Relaxed surfaces of LiNa3C2N4 (R-3)

Miller indices refer to the conventional cell with roughly a = 9.2 Å, c = 11.0 Å. A slab's termination, or an adsorbate's site, needn't be the most stable one. Unless it was free, the lattice is the bulk crystal's, which may come from another functional.

A (0001) slab (12 C, 6 Li, 24 N and 18 Na atoms), relaxed in r2SCAN:
60
Lattice="9.1689 0 0 4.5844 7.9405 0 0 0 24.7544" pbc="T T F"
N 0 0 7.503
Na 9.714 2.338 7.493
Na 6.337 6.299 7.493
Na 11.456 7.244 7.493
N 8.059 3.617 8.438
N 11.176 5.171 8.438
N 8.272 7.093 8.438
C 6.896 3.966 8.602
C 11.456 3.989 8.602
C 9.155 7.926 8.602
C 0 0 8.739
Li 4.584 2.647 8.744
N 5.471 0.809 8.825
N 2.549 2.798 8.825
N 5.733 4.334 8.825
Li 9.169 5.294 9.09
Na 2.36 0.663 9.837
Na 7.414 1.712 9.837
Na 3.979 5.565 9.837
N 0 0 9.974
Na 10.909 3.586 11.132
Na 6.82 4.64 11.132
N 9.169 5.294 11.145
Na 9.777 7.654 11.132
Li 0 0 12.021
N 3.424 0.936 12.079
N 6.646 2.497 12.079
N 3.683 4.507 12.079
C 2.292 1.323 12.377
C 6.877 1.323 12.377
C 4.584 5.294 12.377
C 9.169 5.294 12.377
N 7.107 0.149 12.676
N 1.16 1.711 12.676
Li 4.584 2.647 12.734
N 5.486 6.08 12.676
Na 8.56 2.933 13.622
N 9.169 5.294 13.61
Na 11.518 5.947 13.622
Na 7.429 7.001 13.622
N 4.584 2.647 14.78
Na 6.339 0.935 14.917
Na 2.224 1.983 14.917
Na 5.19 5.022 14.917
Li 9.169 5.294 15.664
N 8.282 1.838 15.929
N 12.605 6.254 15.929
N 6.62 7.789 15.929
Li 0 0 16.011
C 4.584 2.647 16.016
C 9.182 2.661 16.152
C 6.882 6.598 16.152
C 11.442 6.622 16.152
N 10.066 3.494 16.316
N 7.162 5.416 16.316
N 10.279 6.97 16.316
Na 4.039 0.308 17.262
N 4.584 2.647 17.251
Na 6.882 3.344 17.262
Na 2.832 4.288 17.262

A (02-21) slab (12 C, 6 Li, 24 N and 18 Na atoms), relaxed in r2SCAN:
60
Lattice="9.1521 0 0 -4.5593 7.9356 0 0 0 24.7048" pbc="T T F"
Na 2.453 5.981 7.334
N 4.809 5.385 7.479
Na 5.116 3.015 7.576
Li -2.788 6.685 7.784
N 6.758 0.208 8.007
N -1.067 5.914 8.324
N 3.198 2.088 8.397
Na 0.062 2.583 8.509
C 2.273 1.301 8.554
C 6.845 1.285 8.58
C -0.026 5.314 8.571
C 4.547 5.276 8.679
N 1.34 0.514 8.772
Na 4.546 0.064 8.866
N 1.025 4.721 8.858
N 6.925 2.366 9.187
Li 2.716 3.722 9.702
Na 3.932 7.59 9.718
Na -2.385 4.576 9.852
N 4.289 5.166 9.881
Na 2.361 0.692 11.091
N 4.839 0.116 11.158
Li 6.409 1.563 11.222
Na 0.627 5.621 11.182
N 2.19 2.977 11.638
N 8.115 0.575 11.949
N -1.398 4.779 12.085
Na 4.595 5.236 12.163
C 4.559 0.01 12.352
C 9.135 0.01 12.352
C 2.28 3.977 12.352
C 6.856 3.977 12.352
Na -0.036 2.719 12.542
N 5.957 3.176 12.619
N -3.556 7.38 12.756
N 2.369 4.978 13.067
Na 3.933 2.334 13.522
Li -1.85 6.392 13.483
N -0.28 7.839 13.547
Na 2.198 7.263 13.614
N 0.27 2.789 14.824
Na 6.944 3.379 14.853
Na 0.628 0.365 14.987
Li 1.843 4.233 15.003
N -2.366 5.589 15.518
N 3.534 3.234 15.847
Na 0.014 7.891 15.839
N 3.22 7.441 15.933
C 0.013 2.679 16.025
C 4.585 2.641 16.134
C -2.285 6.67 16.125
Na 4.497 5.372 16.196
C 2.286 6.654 16.151
N 1.361 5.867 16.308
N 5.627 2.041 16.381
N -2.198 7.747 16.698
Li 7.347 1.27 16.921
Na -0.556 4.94 17.129
N -0.249 2.57 17.226
Na 2.106 1.974 17.371

A (01-12) slab (12 C, 6 Li, 24 N and 18 Na atoms), relaxed in r2SCAN with the first 20 atoms held:
60
Lattice="6.4775 0 0 0 9.1689 0 0 0 28.1472" pbc="T T F"
N 5.731 4.584 11.986
Na 5.196 6.938 12.381
N 0.753 8.259 12.73
C 6.442 0 12.995
Na 4.345 2.832 12.981
C 6.442 4.584 12.995
Na 2.061 6.337 13.008
N 5.654 0.91 13.259
Na 1.211 2.231 13.608
N 0.676 4.584 14.003
N 4.03 7.111 14.404
Li 4.51 0 14.848
Na 1.188 8.568 15.208
N 2.741 1.147 15.313
C 3.197 2.292 15.283
N 3.653 3.437 15.253
C 3.197 6.877 15.283
Na 5.207 5.185 15.358
Li 1.884 4.584 15.717
N 2.365 6.642 16.161
N 5.548 0.146 7.7
Na 5.187 2.422 7.814
N 0.645 3.637 8.279
Na 4.383 7.394 8.294
Na 1.98 1.817 8.432
C 6.43 0.067 8.544
C 6.372 4.587 8.48
N 5.598 5.513 8.753
N 0.82 0.008 9.439
Na 0.802 6.857 9.657
N 3.933 2.589 9.758
Li 4.492 4.607 10.262
Na 1.197 3.952 10.631
Na 5.209 0.652 10.703
C 3.179 2.323 10.695
N 2.696 5.769 10.727
C 3.227 6.885 10.687
N 3.754 7.996 10.663
Li 1.956 0.042 11.135
N 2.421 2.061 11.63
N 5.68 0.04 16.597
Na 5.112 2.368 17.119
N 0.714 3.706 17.188
Na 1.785 1.696 17.449
C 6.413 4.593 17.522
Na 4.29 7.388 17.615
C 6.358 9.089 17.619
N 5.623 5.488 17.836
Na 1.234 6.686 18.224
N 0.571 8.983 18.636
Li 4.478 4.72 19.338
N 2.931 1.9 19.483
C 4.057 2.392 19.613
Li 2.214 0.104 19.688
N 5.201 2.839 19.7
Na 1.217 3.631 19.751
N 2.712 5.526 19.84
C 3.123 6.681 19.913
N 3.526 7.851 19.885
Na 5.211 0.243 20.16
